Relaxed point defects in WBeSi10C12 (P-42m)

Each is one defect in a periodic cell, named by the atoms that it adds and removes. Nearby atoms may have rearranged, and its site needn't be the most stable one. Unless it was free, the lattice is the bulk crystal's, which may come from another functional.

C in place of one Be atom (Be4C61Si50W5, charge +2), loosely relaxed in r2SCAN:
120
Lattice="-4.3623 -8.7246 0 -8.7246 4.3623 0 -4.3623 0 -13.2117" pbc="T T T"
Be -10.91 -6.551 -13.209
W -13.091 -4.357 -13.202
W -8.717 -4.368 -13.202
Be -10.897 -2.175 -13.209
C -16.193 -3.106 -12.212
C -14.343 -1.255 -12.211
C -9.839 -1.115 -12.05
C -5.465 -1.102 -12.061
C -11.982 1.103 -12.06
C -14.173 -5.472 -12.047
C -9.829 -5.45 -12.045
C -11.98 -3.275 -12.044
C -7.637 -3.252 -12.046
C -7.608 1.115 -12.05
Si -8.695 -6.513 -10.987
Si -6.573 -4.387 -10.99
Si -15.236 -4.338 -10.991
Si -13.115 -2.213 -10.988
Si -8.732 -2.171 -10.958
Si -10.906 -0.002 -10.976
Si -6.54 0.002 -10.976
Si -13.086 2.181 -10.989
Si -8.714 2.171 -10.958
Si -10.904 -4.363 -10.948
C -9.786 -7.63 -9.911
C -11.991 -5.457 -9.871
C -7.627 -5.458 -9.87
C -14.184 -3.268 -9.87
C -9.815 -3.269 -9.872
C -5.454 -3.291 -9.918
C -12.024 -1.095 -9.912
C -7.626 -1.09 -9.881
C -9.82 1.09 -9.881
C -11.994 3.293 -9.917
Si -10.889 -6.542 -8.79
Si -6.543 -6.544 -8.77
Si -13.084 -4.368 -8.778
Si -8.723 -4.358 -8.777
Si -10.918 -2.183 -8.794
Si -6.543 -2.188 -8.797
Si -13.096 -0.004 -8.797
Si -8.723 0 -8.788
Si -4.353 0.004 -8.793
Si -10.905 2.189 -8.798
C -7.632 -7.637 -7.691
C -9.806 -5.454 -7.695
C -5.454 -5.45 -7.696
C -11.999 -3.27 -7.699
C -7.627 -3.272 -7.699
C -9.822 -1.09 -7.71
C -5.445 -1.095 -7.71
C -12.004 1.094 -7.715
C -7.623 1.088 -7.706
C -9.818 3.271 -7.7
Si -8.718 -6.542 -6.596
Si -10.903 -4.362 -6.61
Si -6.541 -4.361 -6.598
Si -13.088 -2.18 -6.607
Si -8.724 -2.181 -6.615
Si -4.364 -2.185 -6.606
Si -10.909 0.002 -6.619
Si -6.538 -0.001 -6.61
Si -2.181 -0.006 -6.599
Si -8.72 2.181 -6.613
C -11.993 -5.45 -5.519
C -7.626 -5.448 -5.496
C -14.177 -3.269 -5.513
C -9.811 -3.272 -5.519
C -5.455 -3.276 -5.498
C -11.997 -1.088 -5.52
C -7.632 -1.094 -5.519
C -3.273 -1.103 -5.507
C -9.815 1.087 -5.523
C -5.449 1.096 -5.508
Si -6.533 -6.546 -4.413
Si -13.09 -4.365 -4.437
Si -8.727 -4.354 -4.417
Si -4.356 -4.37 -4.417
Si -10.903 -2.18 -4.445
Si -6.55 -2.179 -4.417
Si -8.718 0.002 -4.441
Si -4.361 -0.002 -4.427
Si -10.902 2.166 -4.424
Si -6.544 2.193 -4.424
C -7.633 -7.629 -3.333
C -5.43 -5.455 -3.296
C -9.818 -5.427 -3.304
C -11.991 -3.264 -3.347
C -7.653 -3.269 -3.297
C -3.265 -3.299 -3.301
C -9.816 -1.097 -3.347
C -5.451 -1.097 -3.333
C -7.629 1.093 -3.344
C -9.818 3.268 -3.343
Si -6.532 0.009 -2.257
Si -2.19 -0.01 -2.256
Si -8.723 2.18 -2.268
Si -4.336 -6.576 -2.224
Si -8.726 -6.543 -2.238
Si -6.541 -4.362 -2.225
Si -10.937 -4.335 -2.228
Si -4.359 -2.183 -2.238
Si -8.747 -2.149 -2.225
Si -10.87 -0.028 -2.227
C -5.47 -7.638 -1.168
C -7.621 -5.466 -1.154
C -5.462 -3.259 -1.153
C -7.613 -1.087 -1.168
C -3.246 -1.117 -1.163
C -9.809 1.107 -1.169
C -5.476 1.116 -1.164
C -7.637 3.255 -1.171
C -9.977 -3.108 -1.006
C -11.83 -1.256 -1.003
W -13.08 -4.356 -0.013
C -10.905 -2.182 -0.003
Be -2.185 -2.175 -0.006
W -8.728 -0.007 -0.011
W -4.361 0 -0.001
Be -6.535 2.174 -0.006

C in place of one Be atom (Be4C61Si50W5, charge +1, atomic moments summing to 0.7 μB), loosely relaxed in r2SCAN:
120
Lattice="-4.3623 -8.7246 0 -8.7246 4.3623 0 -4.3623 0 -13.2117" pbc="T T T"
W -13.089 -4.359 -13.192
W -8.721 -4.367 -13.193
C -16.199 -3.11 -12.218
C -14.334 -1.252 -12.215
C -5.461 -1.106 -12.051
C -11.986 1.105 -12.052
C -14.186 -5.484 -12.045
C -9.842 -5.464 -12.048
C -11.965 -3.262 -12.049
C -7.623 -3.242 -12.047
C -9.835 -1.112 -12.047
C -7.61 1.112 -12.047
Si -8.694 -6.516 -11
Si -10.903 -4.363 -10.957
Si -6.565 -4.382 -11.001
Si -15.244 -4.343 -11
Si -13.115 -2.211 -11.001
Si -8.727 -2.171 -10.962
Si -10.911 -0.001 -10.979
Si -6.534 0 -10.978
Si -13.086 2.181 -10.984
Si -8.719 2.171 -10.961
C -9.782 -7.629 -9.907
C -11.992 -5.457 -9.872
C -7.624 -5.456 -9.875
C -14.185 -3.27 -9.876
C -9.815 -3.269 -9.874
C -5.454 -3.294 -9.909
C -12.026 -1.097 -9.91
C -7.625 -1.089 -9.877
C -9.822 1.089 -9.877
C -11.995 3.294 -9.908
Si -10.888 -6.541 -8.794
Si -6.543 -6.545 -8.777
Si -13.086 -4.366 -8.784
Si -8.721 -4.36 -8.784
Si -10.919 -2.183 -8.799
Si -6.543 -2.191 -8.798
Si -13.095 -0.005 -8.797
Si -8.723 0 -8.79
Si -4.353 0.004 -8.792
Si -10.905 2.191 -8.798
C -7.631 -7.634 -7.69
C -9.806 -5.453 -7.696
C -5.453 -5.452 -7.696
C -11.999 -3.27 -7.7
C -7.629 -3.273 -7.699
C -9.823 -1.09 -7.71
C -5.447 -1.095 -7.709
C -12.003 1.094 -7.713
C -7.623 1.09 -7.706
C -9.816 3.273 -7.698
Si -8.718 -6.541 -6.596
Si -10.903 -4.361 -6.611
Si -6.542 -4.362 -6.6
Si -13.087 -2.181 -6.607
Si -8.726 -2.181 -6.615
Si -4.365 -2.185 -6.606
Si -10.908 0.003 -6.617
Si -6.539 -0.001 -6.61
Si -8.719 2.181 -6.613
Si -10.904 4.358 -6.599
C -11.993 -5.45 -5.518
C -7.626 -5.447 -5.497
C -14.175 -3.269 -5.511
C -9.812 -3.27 -5.518
C -5.457 -3.276 -5.501
C -11.997 -1.088 -5.52
C -7.635 -1.094 -5.52
C -3.272 -1.102 -5.51
C -9.813 1.087 -5.523
C -5.451 1.096 -5.51
Si -6.532 -6.545 -4.411
Si -13.086 -4.364 -4.431
Si -8.728 -4.355 -4.416
Si -4.356 -4.368 -4.416
Si -10.904 -2.179 -4.437
Si -6.552 -2.179 -4.415
Si -8.721 0 -4.434
Si -4.361 -0.002 -4.428
Si -10.902 2.167 -4.422
Si -6.544 2.193 -4.421
C -7.635 -7.63 -3.338
C -5.428 -5.454 -3.298
C -9.819 -5.427 -3.309
C -11.988 -3.266 -3.339
C -7.655 -3.269 -3.299
C -3.265 -3.298 -3.307
C -9.819 -1.095 -3.34
C -5.45 -1.096 -3.339
C -7.63 1.092 -3.345
C -9.817 3.269 -3.344
Si -6.532 0.006 -2.254
Si -2.19 -0.007 -2.254
Si -8.723 2.181 -2.261
Si -4.335 -6.571 -2.212
Si -8.725 -6.541 -2.238
Si -6.542 -4.362 -2.221
Si -10.929 -4.338 -2.215
Si -8.748 -2.153 -2.213
Si -4.361 -2.185 -2.239
Si -10.879 -0.024 -2.215
C -5.485 -7.626 -1.169
C -7.621 -5.471 -1.159
C -5.463 -3.253 -1.16
C -7.598 -1.098 -1.168
C -3.246 -1.115 -1.167
C -9.822 1.117 -1.17
C -5.475 1.114 -1.167
C -7.623 3.245 -1.169
C -9.971 -3.111 -0.999
C -11.835 -1.252 -0.996
Be -6.557 -6.552 0.001
W -13.085 -4.356 -0.025
C -10.904 -2.181 -0.001
Be -6.525 -2.175 0.001
Be -2.182 -2.168 -0.004
W -8.725 -0.007 -0.024
W -4.36 0 -0.003
Be -6.537 2.166 -0.003

C in place of one W atom (Be5C61Si50W4, charge +2), loosely relaxed in r2SCAN:
120
Lattice="-4.3623 -8.7246 0 -8.7246 4.3623 0 -4.3623 0 -13.2117" pbc="T T T"
W -13.118 -4.344 -13.208
C -4.364 0 -13.21
Be -11.115 -6.349 -13.006
Be -10.71 1.997 -13.016
C -7.609 -3.246 -12.084
C -14.202 -1.117 -12.083
C -9.826 -1.103 -12.052
C -14.211 -5.483 -12.042
C -9.865 -5.498 -12.046
C -11.988 -3.262 -12.05
C -11.95 1.135 -12.042
C -7.605 1.12 -12.046
C -8.141 -8.142 -11.937
C -4.947 -0.584 -11.937
Si -8.807 -6.61 -10.965
Si -15.342 -4.444 -10.957
Si -6.544 -4.363 -10.991
Si -13.108 -2.192 -10.973
Si -8.707 -2.174 -10.975
Si -6.474 0.081 -10.961
Si -13.008 2.249 -10.961
Si -10.912 -4.356 -10.948
Si -10.899 -0.01 -10.947
Si -8.726 2.179 -10.928
C -7.642 -5.49 -9.933
C -11.999 -5.45 -9.858
C -14.231 -3.283 -9.917
C -9.805 -3.266 -9.889
C -5.447 -3.236 -9.933
C -12.007 -1.102 -9.887
C -7.582 -1.084 -9.922
C -9.812 1.084 -9.858
C -5.484 1.123 -9.779
C -11.967 3.237 -9.775
Si -6.564 -6.55 -8.798
Si -13.112 -4.361 -8.787
Si -8.72 -4.375 -8.8
Si -10.903 -2.184 -8.791
Si -6.528 -2.177 -8.799
Si -13.093 0.01 -8.802
Si -8.695 -0.006 -8.789
Si -10.918 -6.526 -8.729
Si -4.366 -0.002 -8.736
Si -10.891 2.161 -8.729
C -7.637 -7.625 -7.682
C -9.806 -5.438 -7.684
C -5.468 -5.45 -7.722
C -12.004 -3.268 -7.712
C -7.62 -3.279 -7.72
C -9.8 -1.101 -7.716
C -5.462 -1.101 -7.68
C -12.003 1.073 -7.689
C -7.636 1.087 -7.675
C -9.808 3.271 -7.676
Si -8.724 -6.537 -6.587
Si -10.9 -4.353 -6.611
Si -6.55 -4.371 -6.606
Si -13.095 -2.176 -6.625
Si -8.708 -2.185 -6.62
Si -4.375 -2.197 -6.6
Si -10.902 -0.013 -6.623
Si -6.539 -0.001 -6.585
Si -2.188 0.001 -6.603
Si -8.721 2.177 -6.597
C -11.983 -5.454 -5.525
C -7.635 -5.458 -5.488
C -14.184 -3.264 -5.528
C -9.794 -3.268 -5.53
C -5.461 -3.292 -5.501
C -11.996 -1.089 -5.54
C -7.631 -1.089 -5.501
C -3.293 -1.094 -5.527
C -9.819 1.076 -5.532
C -5.449 1.099 -5.487
Si -13.084 -4.361 -4.472
Si -10.885 -2.166 -4.483
Si -10.928 2.159 -4.482
Si -6.537 -6.559 -4.411
Si -8.736 -4.364 -4.411
Si -4.366 -4.394 -4.424
Si -6.544 -2.188 -4.424
Si -8.722 0.02 -4.423
Si -4.351 -0.001 -4.41
Si -6.547 2.197 -4.411
C -3.282 -3.276 -3.351
C -11.957 -3.242 -3.434
C -9.811 -1.09 -3.35
C -9.85 3.237 -3.439
C -7.598 -7.643 -3.28
C -5.443 -5.509 -3.289
C -9.849 -5.446 -3.279
C -7.626 -3.283 -3.322
C -5.464 -1.085 -3.325
C -7.643 1.14 -3.294
Si -4.277 -6.618 -2.252
Si -8.717 -2.175 -2.262
Si -4.374 -2.19 -2.263
Si -2.112 -0.084 -2.251
Si -10.907 0 -2.281
Si -8.804 2.251 -2.255
Si -8.725 -6.545 -2.222
Si -6.534 -4.383 -2.236
Si -10.972 -4.285 -2.248
Si -6.553 0.017 -2.238
C -4.94 -8.148 -1.275
C -8.139 3.773 -1.275
C -3.243 -5.485 -1.165
C -5.466 -3.263 -1.159
C -9.86 -3.225 -1.166
C -7.623 -1.1 -1.159
C -3.23 -1.137 -1.168
C -9.844 1.122 -1.169
C -7.611 -5.479 -1.127
C -5.481 1.117 -1.129
Be -2.37 -2.38 -0.2
Be -10.716 -1.981 -0.2
W -4.382 -4.393 -0.002
Be -6.544 -2.182 0.001
W -8.706 0.03 -0.001
W -4.335 -0.019 0.001

C in place of one W atom (Be5C61Si50W4, charge -2), loosely relaxed in r2SCAN:
120
Lattice="-4.3623 -8.7246 0 -8.7246 4.3623 0 -4.3623 0 -13.2117" pbc="T T T"
W -8.717 -4.368 -13.209
Be -15.338 -2.258 -13.183
Be -6.475 -2.11 -13.179
W -13.095 0.004 -13.209
C -16.492 -3.405 -12.237
C -5.322 -0.959 -12.236
C -14.193 -5.48 -12.052
C -9.839 -5.466 -12.052
C -7.597 -3.232 -12.055
C -14.214 -1.128 -12.055
C -7.619 1.116 -12.052
C -11.977 -3.252 -12.043
C -9.837 -1.113 -12.043
C -11.974 1.103 -12.05
Si -8.719 -6.625 -11.071
Si -15.352 -4.36 -11.072
Si -6.461 -0.004 -11.07
Si -13.094 2.261 -11.07
Si -10.903 -4.366 -10.977
Si -6.544 -4.362 -10.989
Si -13.102 -2.185 -10.981
Si -8.711 -2.178 -10.981
Si -10.909 0.001 -10.976
Si -8.725 2.18 -10.981
C -11.997 -5.457 -9.876
C -7.639 -5.487 -9.92
C -14.219 -3.28 -9.916
C -9.813 -3.269 -9.877
C -5.45 -3.238 -9.918
C -12.001 -1.094 -9.876
C -7.595 -1.085 -9.913
C -9.814 1.091 -9.874
C -5.455 1.093 -9.886
C -11.995 3.267 -9.885
Si -10.898 -6.55 -8.802
Si -6.555 -6.55 -8.812
Si -13.11 -4.364 -8.815
Si -8.722 -4.383 -8.812
Si -10.906 -2.181 -8.794
Si -6.535 -2.177 -8.809
Si -13.093 0.019 -8.811
Si -8.701 -0.001 -8.81
Si -4.363 -0.002 -8.805
Si -10.913 2.186 -8.802
C -7.637 -7.635 -7.697
C -9.813 -5.457 -7.699
C -5.461 -5.45 -7.712
C -12.008 -3.273 -7.71
C -7.63 -3.279 -7.709
C -9.805 -1.091 -7.706
C -5.451 -1.093 -7.692
C -11.997 1.092 -7.698
C -7.626 1.089 -7.696
C -9.819 3.271 -7.701
Si -8.725 -6.547 -6.599
Si -10.911 -4.365 -6.613
Si -6.549 -4.368 -6.604
Si -13.093 -2.181 -6.613
Si -8.722 -2.185 -6.608
Si -4.361 -2.185 -6.599
Si -10.903 -0.001 -6.609
Si -6.537 0.001 -6.597
Si -2.183 0 -6.606
Si -8.723 2.182 -6.609
C -11.997 -5.454 -5.515
C -7.639 -5.459 -5.498
C -14.179 -3.272 -5.515
C -9.82 -3.275 -5.517
C -5.453 -3.285 -5.505
C -11.996 -1.097 -5.518
C -7.634 -1.086 -5.506
C -3.269 -1.091 -5.508
C -9.814 1.094 -5.515
C -5.447 1.093 -5.494
Si -6.538 -6.553 -4.399
Si -13.087 -4.364 -4.405
Si -8.745 -4.368 -4.4
Si -4.362 -4.387 -4.4
Si -10.912 -2.19 -4.412
Si -6.544 -2.184 -4.418
Si -8.725 0.019 -4.401
Si -4.343 0.001 -4.395
Si -10.899 2.185 -4.408
Si -6.549 2.189 -4.399
C -7.599 -7.639 -3.291
C -9.849 -5.451 -3.293
C -5.445 -5.494 -3.297
C -11.992 -3.271 -3.326
C -7.632 -3.276 -3.335
C -3.27 -3.274 -3.336
C -9.818 -1.093 -3.338
C -5.458 -1.091 -3.333
C -7.642 1.128 -3.298
C -9.819 3.268 -3.325
Si -8.725 -6.546 -2.222
Si -6.54 -4.378 -2.231
Si -8.728 -2.185 -2.235
Si -4.361 -2.182 -2.234
Si -10.905 -0.002 -2.231
Si -6.548 0.012 -2.23
Si -4.366 -6.628 -2.141
Si -10.985 -4.37 -2.142
Si -2.1 0.004 -2.14
Si -8.721 2.261 -2.14
C -7.596 -5.493 -1.157
C -3.246 -5.47 -1.16
C -5.474 -3.253 -1.168
C -9.827 -3.25 -1.159
C -7.614 -1.113 -1.167
C -3.26 -1.117 -1.16
C -9.841 1.104 -1.161
C -5.49 1.125 -1.157
C -5.32 -7.767 -0.975
C -7.765 3.401 -0.975
Be -6.471 -6.617 -0.029
W -8.728 -4.372 -0.003
Be -6.544 -2.183 0
W -4.358 0.006 -0.002
C -0.001 -0.002 0.001
Be -6.617 2.253 -0.026

C in place of one W atom (Be5C61Si50W4, charge -1, atomic moments summing to 0.6 μB), loosely relaxed in r2SCAN:
120
Lattice="-4.3623 -8.7246 0 -8.7246 4.3623 0 -4.3623 0 -13.2117" pbc="T T T"
W -8.718 -4.363 -13.208
Be -10.905 -2.184 -13.21
W -13.093 -0.004 -13.208
C -16.551 -3.466 -12.204
C -5.246 -0.883 -12.2
C -14.194 -5.484 -12.055
C -9.839 -5.464 -12.055
C -7.584 -3.22 -12.058
C -14.227 -1.142 -12.059
C -11.973 1.098 -12.055
C -7.619 1.12 -12.055
C -11.979 -3.253 -12.044
C -9.834 -1.111 -12.044
Si -8.742 -6.611 -11.055
Si -15.337 -4.386 -11.054
Si -6.479 0.026 -11.052
Si -13.065 2.242 -11.052
Si -10.905 -4.361 -10.975
Si -6.543 -4.364 -10.988
Si -13.104 -2.19 -10.979
Si -8.71 -2.174 -10.979
Si -10.906 -0.004 -10.973
Si -8.726 2.18 -10.977
C -11.996 -5.456 -9.876
C -7.641 -5.489 -9.923
C -14.222 -3.284 -9.917
C -9.81 -3.267 -9.88
C -5.449 -3.236 -9.922
C -12.003 -1.096 -9.879
C -7.589 -1.082 -9.915
C -9.815 1.09 -9.874
C -5.457 1.098 -9.87
C -11.993 3.263 -9.871
Si -6.557 -6.552 -8.809
Si -10.905 -6.544 -8.786
Si -13.109 -4.366 -8.809
Si -8.722 -4.379 -8.809
Si -10.906 -2.181 -8.794
Si -6.532 -2.176 -8.803
Si -13.092 0.016 -8.809
Si -8.701 0 -8.805
Si -4.364 -0.003 -8.791
Si -10.908 2.178 -8.788
C -7.637 -7.634 -7.695
C -9.811 -5.453 -7.697
C -5.462 -5.45 -7.716
C -12.008 -3.272 -7.711
C -7.629 -3.277 -7.71
C -9.804 -1.092 -7.708
C -5.452 -1.093 -7.689
C -11.999 1.087 -7.696
C -7.628 1.089 -7.691
C -9.819 3.27 -7.697
Si -8.725 -6.545 -6.596
Si -10.912 -4.363 -6.611
Si -6.548 -4.368 -6.604
Si -13.093 -2.18 -6.613
Si -8.721 -2.183 -6.606
Si -4.362 -2.188 -6.596
Si -10.902 -0.002 -6.607
Si -6.538 0.001 -6.592
Si -2.183 -0.001 -6.602
Si -8.724 2.182 -6.604
C -11.996 -5.452 -5.513
C -7.639 -5.457 -5.498
C -14.179 -3.27 -5.515
C -9.818 -3.274 -5.516
C -5.455 -3.285 -5.502
C -11.995 -1.096 -5.518
C -7.634 -1.087 -5.501
C -3.271 -1.093 -5.508
C -9.815 1.092 -5.512
C -5.447 1.093 -5.493
Si -6.538 -6.551 -4.403
Si -13.087 -4.362 -4.411
Si -8.745 -4.368 -4.401
Si -4.363 -4.387 -4.403
Si -10.912 -2.189 -4.416
Si -6.543 -2.185 -4.414
Si -8.725 0.019 -4.401
Si -4.343 0.001 -4.396
Si -10.9 2.184 -4.412
Si -6.549 2.189 -4.402
C -7.6 -7.637 -3.292
C -9.849 -5.451 -3.293
C -5.445 -5.493 -3.296
C -11.99 -3.27 -3.33
C -7.634 -3.276 -3.33
C -3.27 -3.275 -3.333
C -9.818 -1.093 -3.333
C -5.455 -1.091 -3.328
C -7.641 1.126 -3.297
C -9.82 3.268 -3.33
Si -4.366 -6.626 -2.156
Si -8.725 -6.544 -2.225
Si -10.983 -4.37 -2.156
Si -6.541 -4.378 -2.233
Si -8.73 -2.186 -2.235
Si -4.359 -2.182 -2.236
Si -10.906 -0.002 -2.234
Si -6.547 0.012 -2.231
Si -2.104 0.005 -2.157
Si -8.72 2.26 -2.157
C -7.595 -5.493 -1.156
C -3.25 -5.477 -1.153
C -9.838 -3.25 -1.152
C -5.472 -3.255 -1.165
C -7.616 -1.112 -1.165
C -3.249 -1.115 -1.152
C -9.838 1.113 -1.152
C -5.492 1.128 -1.157
C -5.321 -7.767 -0.992
C -7.766 3.401 -0.992
C -13.09 -4.366 -0.067
Be -6.468 -6.619 -0.038
W -8.725 -4.375 -0.003
Be -10.931 -2.214 -0.017
Be -2.171 -2.168 -0.027
W -4.364 0.011 -0.003
Be -6.618 2.254 -0.038

Be in place of one C atom (Be6C59Si50W5, charge -2), loosely relaxed in r2SCAN:
120
Lattice="-4.3623 -8.7246 0 -8.7246 4.3623 0 -4.3623 0 -13.2117" pbc="T T T"
W -13.103 -4.376 -13.205
Be -6.538 -2.176 -13.183
W -8.72 -0.007 -13.2
Be -16.206 -3.115 -12.262
C -14.147 -5.553 -12.038
C -9.904 -5.424 -12.038
C -7.64 -3.273 -12.02
C -12.006 -3.241 -12.035
C -5.49 -1.153 -11.975
C -14.222 -1.112 -12.038
C -9.844 -1.122 -12.031
C -11.982 1.091 -12.026
C -7.586 1.081 -12.032
Si -8.807 -6.532 -10.964
Si -15.253 -4.449 -10.972
Si -6.569 -4.381 -10.95
Si -10.937 -4.342 -10.952
Si -13.12 -2.189 -10.959
Si -8.738 -2.188 -10.951
Si -10.915 -0.006 -10.958
Si -8.696 2.146 -10.953
Si -13.097 2.164 -10.951
Si -6.526 -0.034 -10.945
C -5.465 -3.296 -9.852
C -12.008 -1.103 -9.861
C -9.809 1.074 -9.852
C -11.998 -5.461 -9.849
C -7.663 -5.452 -9.841
C -14.179 -3.294 -9.848
C -9.834 -3.268 -9.849
C -7.646 -1.106 -9.847
C -5.485 1.085 -9.835
C -11.994 3.228 -9.838
Si -6.558 -6.557 -8.792
Si -10.913 -6.549 -8.764
Si -13.092 -4.371 -8.771
Si -8.737 -4.364 -8.77
Si -10.917 -2.183 -8.77
Si -6.547 -2.194 -8.777
Si -13.096 -0.013 -8.777
Si -8.727 -0.013 -8.769
Si -4.361 -0.01 -8.79
Si -10.902 2.163 -8.771
C -7.638 -7.642 -7.691
C -9.822 -5.455 -7.679
C -5.459 -5.467 -7.691
C -11.997 -3.278 -7.678
C -7.64 -3.274 -7.681
C -9.822 -1.097 -7.68
C -5.452 -1.097 -7.693
C -11.996 1.073 -7.684
C -7.642 1.084 -7.678
C -9.815 3.262 -7.682
Si -8.725 -6.548 -6.605
Si -10.906 -4.365 -6.592
Si -6.543 -4.369 -6.607
Si -13.091 -2.187 -6.599
Si -8.727 -2.184 -6.596
Si -4.358 -2.186 -6.61
Si -10.908 -0.007 -6.594
Si -6.542 -0.005 -6.605
Si -8.726 2.178 -6.595
Si -10.906 4.359 -6.605
C -11.997 -5.454 -5.51
C -7.631 -5.459 -5.521
C -14.178 -3.275 -5.515
C -9.815 -3.274 -5.512
C -5.446 -3.275 -5.528
C -11.998 -1.097 -5.513
C -7.63 -1.093 -5.52
C -3.27 -1.091 -5.524
C -9.816 1.089 -5.515
C -5.453 1.087 -5.52
Si -6.539 -6.544 -4.424
Si -13.085 -4.36 -4.419
Si -8.718 -4.364 -4.431
Si -4.359 -4.361 -4.429
Si -10.903 -2.181 -4.421
Si -6.531 -2.184 -4.44
Si -8.72 0 -4.431
Si -4.358 -0.001 -4.433
Si -10.901 2.187 -4.431
Si -6.54 2.181 -4.425
C -7.632 -7.636 -3.351
C -9.806 -5.453 -3.355
C -5.449 -5.448 -3.351
C -7.617 -3.266 -3.367
C -3.264 -3.26 -3.356
C -9.808 -1.086 -3.356
C -5.445 -1.095 -3.358
C -7.63 1.089 -3.351
C -9.816 3.272 -3.35
C -11.989 -3.267 -3.338
Si -8.722 -6.544 -2.252
Si -6.542 -4.36 -2.253
Si -8.698 -2.171 -2.258
Si -6.532 -0.001 -2.255
Si -4.36 -6.539 -2.231
Si -10.894 -4.363 -2.236
Si -4.358 -2.18 -2.247
Si -10.893 0.015 -2.247
Si -2.166 0.008 -2.234
Si -8.711 2.201 -2.238
C -5.501 -7.564 -1.196
C -7.622 -5.461 -1.181
C -3.248 -5.438 -1.202
C -9.787 -3.246 -1.218
C -5.478 -3.24 -1.177
C -7.589 -1.117 -1.186
C -3.254 -1.11 -1.167
C -9.846 1.139 -1.176
C -5.451 1.095 -1.186
C -7.554 3.22 -1.198
Be -10.648 -1.939 -0.297
W -0.071 -0.079 -0.087
Be -6.539 -6.537 -0.01
W -4.384 -4.367 0.001
Be -6.557 -2.184 -0.003
W -8.74 -0.002 -0.034
Be -6.535 2.161 -0.012

Be in place of one C atom (Be6C59Si50W5, charge -1, atomic moments summing to 0.6 μB), loosely relaxed in r2SCAN:
120
Lattice="-4.3623 -8.7246 0 -8.7246 4.3623 0 -4.3623 0 -13.2117" pbc="T T T"
W -13.093 -4.373 -13.204
W -8.737 -4.369 -13.204
Be -10.913 -2.183 -13.21
Be -6.534 -2.174 -13.182
W -8.718 -0.007 -13.202
Be -16.187 -3.095 -12.244
C -14.233 -1.131 -12.052
C -14.146 -5.544 -12.044
C -9.9 -5.425 -12.043
C -7.638 -3.267 -12.026
C -12.002 -3.243 -12.036
C -9.842 -1.12 -12.034
C -5.482 -1.14 -11.98
C -11.979 1.104 -12.03
C -7.588 1.084 -12.035
Si -15.242 -4.452 -10.956
Si -6.571 -4.379 -10.952
Si -13.115 -2.194 -10.955
Si -10.911 -0.007 -10.959
Si -8.696 2.148 -10.953
Si -8.81 -6.519 -10.949
Si -10.934 -4.344 -10.949
Si -8.737 -2.186 -10.95
Si -6.531 -0.028 -10.945
Si -13.098 2.17 -10.948
C -11.998 -5.461 -9.851
C -9.832 -3.267 -9.852
C -5.465 -3.296 -9.859
C -12.009 -1.101 -9.866
C -7.644 -1.105 -9.851
C -9.811 1.075 -9.857
C -7.66 -5.449 -9.84
C -14.176 -3.292 -9.845
C -5.484 1.084 -9.836
C -11.995 3.231 -9.839
Si -6.557 -6.555 -8.786
Si -10.913 -6.547 -8.762
Si -13.09 -4.372 -8.766
Si -8.737 -4.361 -8.766
Si -10.918 -2.183 -8.769
Si -6.548 -2.194 -8.776
Si -13.096 -0.012 -8.776
Si -8.727 -0.013 -8.768
Si -4.362 -0.008 -8.786
Si -10.902 2.163 -8.768
C -7.639 -7.642 -7.691
C -9.822 -5.454 -7.678
C -5.458 -5.465 -7.691
C -11.997 -3.277 -7.678
C -7.64 -3.273 -7.681
C -9.822 -1.096 -7.682
C -5.453 -1.099 -7.695
C -11.998 1.074 -7.686
C -7.641 1.084 -7.679
C -9.816 3.261 -7.681
Si -8.725 -6.549 -6.604
Si -10.907 -4.364 -6.592
Si -6.545 -4.369 -6.606
Si -13.091 -2.187 -6.599
Si -8.726 -2.184 -6.597
Si -4.361 -2.187 -6.61
Si -10.91 -0.007 -6.596
Si -6.542 -0.007 -6.606
Si -2.183 -0.003 -6.605
Si -8.726 2.176 -6.596
C -11.997 -5.457 -5.511
C -7.633 -5.458 -5.519
C -14.18 -3.276 -5.515
C -9.813 -3.273 -5.51
C -5.449 -3.276 -5.525
C -11.999 -1.096 -5.512
C -7.631 -1.094 -5.517
C -3.273 -1.093 -5.523
C -9.817 1.087 -5.515
C -5.454 1.086 -5.52
Si -6.543 -6.545 -4.427
Si -13.087 -4.364 -4.424
Si -8.719 -4.366 -4.43
Si -4.363 -4.363 -4.429
Si -10.905 -2.182 -4.424
Si -6.533 -2.184 -4.438
Si -8.72 0 -4.432
Si -4.361 -0.002 -4.433
Si -10.905 2.186 -4.434
Si -6.539 2.178 -4.428
C -9.808 -5.455 -3.353
C -7.617 -3.27 -3.358
C -3.271 -3.258 -3.354
C -9.818 3.267 -3.35
C -7.635 -7.637 -3.35
C -5.453 -5.45 -3.349
C -11.991 -3.27 -3.344
C -9.81 -1.087 -3.35
C -5.45 -1.095 -3.349
C -7.629 1.087 -3.349
Si -8.723 -6.546 -2.252
Si -10.9 -4.364 -2.25
Si -8.7 -2.176 -2.266
Si -10.899 0.022 -2.261
Si -6.534 0.001 -2.252
Si -4.362 -6.544 -2.247
Si -6.541 -4.363 -2.249
Si -4.361 -2.18 -2.245
Si -2.172 0.003 -2.243
Si -8.713 2.193 -2.247
C -5.492 -7.58 -1.199
C -7.621 -5.464 -1.177
C -3.25 -5.447 -1.206
C -9.804 -3.251 -1.211
C -5.474 -3.247 -1.167
C -7.602 -1.111 -1.176
C -3.25 -1.114 -1.166
C -9.832 1.123 -1.17
C -5.455 1.097 -1.18
C -7.568 3.226 -1.202
Be -10.637 -1.918 -0.325
W -0.065 -0.076 -0.085
Be -6.538 -6.546 -0.013
W -8.724 0.001 -0.011
Be -6.535 2.17 -0.017
